Relaxed point defects in CoGe (C2/m)

Each is one defect in a periodic cell, named by the atoms that it adds and removes. Nearby atoms may have rearranged, and its site needn't be the most stable one. Unless it was free, the lattice is the bulk crystal's, which may come from another functional.

One interstitial Co atom (Co33Ge32, net moment 2.7 μB), relaxed in r2SCAN with the lattice free:
65
Lattice="0 14.9177 0 -11.6563 0 0.0149 -12.4688 7.4589 4.8271" pbc="T T T"
Co -5.8 1.862 0.017
Co -11.653 3.698 0.046
Co -5.817 5.586 0.011
Co -0.071 7.443 0.022
Co -5.862 9.321 0.007
Co -0.071 11.198 0.022
Co -5.817 13.055 0.011
Co -11.653 14.944 0.046
Ge -8.085 1.862 0.855
Ge -13.93 3.742 0.902
Ge -8.073 5.565 0.899
Ge -13.965 7.458 0.909
Ge -8.097 9.321 0.881
Ge -13.965 11.184 0.909
Ge -8.073 13.076 0.899
Ge -13.93 14.899 0.902
Ge -5.261 7.459 1.347
Ge -5.261 11.182 1.347
Ge -5.223 3.728 1.376
Ge -11.121 5.591 1.358
Ge -11.121 13.051 1.358
Ge -5.223 14.914 1.376
Ge -10.984 16.78 1.429
Co -9.616 3.783 1.536
Co -9.654 7.467 1.495
Ge -11.135 9.321 1.507
Co -9.654 11.174 1.495
Co -9.616 14.858 1.536
Co -15.464 5.612 1.584
Co -15.472 9.321 1.582
Co -15.464 13.03 1.584
Co -15.436 16.78 1.613
Co -17.859 5.593 2.438
Co -17.879 9.321 2.427
Co -17.859 13.048 2.438
Co -17.866 16.78 2.43
Co -12.062 7.443 2.459
Co -12.062 11.198 2.459
Co -12.021 14.942 2.483
Co -12.021 18.617 2.483
Co -8.617 5.65 3.234
Co -8.646 9.321 3.243
Co -8.617 12.992 3.234
Co -14.516 14.878 3.241
Co -8.612 16.78 3.154
Co -14.516 18.682 3.241
Co -14.479 7.456 3.284
Co -14.479 11.185 3.284
Ge -13.221 16.78 3.406
Ge -13.051 5.595 3.499
Ge -18.818 7.47 3.503
Ge -13.072 9.321 3.502
Ge -18.818 11.171 3.503
Ge -13.051 13.047 3.499
Ge -18.864 14.909 3.474
Ge -18.864 18.65 3.474
Ge -10.154 7.473 3.922
Ge -10.154 11.169 3.922
Ge -10.127 14.642 3.906
Ge -10.127 18.917 3.906
Ge -16 9.321 3.962
Ge -16.003 13.034 3.965
Ge -16.036 16.78 3.973
Ge -16.003 20.526 3.965
Co -10.932 16.78 4.208
